Cubic NaPbCoH6 from first principles

This crystal was modelled from NaSrCoH6 (F-43m; itself a constructed crystal) by replacing Sr by Pb.

Method
HSE06: hybrid DFT (VASP), gave the structure
r2SCAN: meta-GGA DFT (VASP), relaxed for itself
RPA@r2SCAN: random-phase approximation (VASP), at the HSE06 geometry
MACE-MPA-0: machine-learned potential, relaxed for itself

Computing times, on virtual CPUs of a shared Intel Xeon server
Method | k-points | One run
HSE06 (VASP) | 5×5×5 | not given
r2SCAN (VASP) | 7×7×7 | not given
TASK (GPAW) | 7×7×7 | 60 s on 2 CPUs
SCAN (GPAW) | 7×7×7 | 67 s on 2 CPUs
B3PW91 (VASP) | 4×4×4 | not given
RPA@r2SCAN (VASP) | n/a | not given
MACE-MPA-0 | n/a | under 1 s on 1 CPU
PBEsol+DMFT (w2dynamics) | 14×14×14 | not given
One run is the wall time to compute the 9-atom cell from scratch, at fixed geometry with those k-points, plus any analysis of its bands, orbitals and charges, which differs between methods. Semilocal runs correct the energies, forces and stresses of HSE06 (VASP) for a coarse k-mesh, and a single run's time leaves them out. The RPA's time for a cell covers about twenty starts of its program, on the primitive cell and several k-meshes, which count as one run. DMFT's k-points and times are for primitive cells, which can have fewer atoms, and one run covers its bands and all the iterations of its loop.

The properties listed below are for a state with no moment on Co. Spin-orbit coupling is left out of the properties listed below, though the crystal holds Pb. The RPA's numerical error is about 5 meV per atom in a crystal with a clear gap and 15 in one without, or at times three times that, so it doesn't resolve smaller differences. Its formation energies count from magnetic elements whose own energies can be 0.1 to 0.2 eV per atom off.

Structure
Cubic, F-43m (No. 216), with a = 7.206 Å
H 24g (0.036, 1/4, 1/4)
Na 4a (0, 0, 0)
Co 4c (1/4, 1/4, 1/4)
Pb 4b (0, 0, 1/2)

Co has 6 H at 1.54 Å.

Properties
Band gap (eV): HSE06 gives 2.76, r2SCAN gives 1.69
Formation energy (eV/atom): HSE06 gives −0.041, r2SCAN gives −0.054, RPA@r2SCAN gives 0.034, MACE-MPA-0 gives −0.068
Volume per atom (Å³): HSE06 gives 10.39, r2SCAN gives 10.36, MACE-MPA-0 gives 10.63
Bulk modulus (GPa): MACE-MPA-0 gives 41
Harmonic-mean electron mass (m_e): HSE06 gives 0.599, r2SCAN gives 0.602
Harmonic-mean hole mass (m_e): HSE06 gives 0.92

SCAN in the program GPAW disagrees on the harmonic-mean hole mass, giving 1.50 m_e. Dynamical mean-field theory (PBEsol+DMFT in w2dynamics; U = 7.3 eV and J = 0.88 eV on Co d) describes the paramagnet at 600 K. Such results depend on U and J, and a gap is typically 0.6 eV off. The paramagnet is an insulator, whose states are 67% Co d just below the gap and 37% just above. It has a gap of about 1.3 eV and no large unscreened d moment.

Stability
At 0 K, PBEsol in the program GPAW finds no imaginary vibration at the zone centre.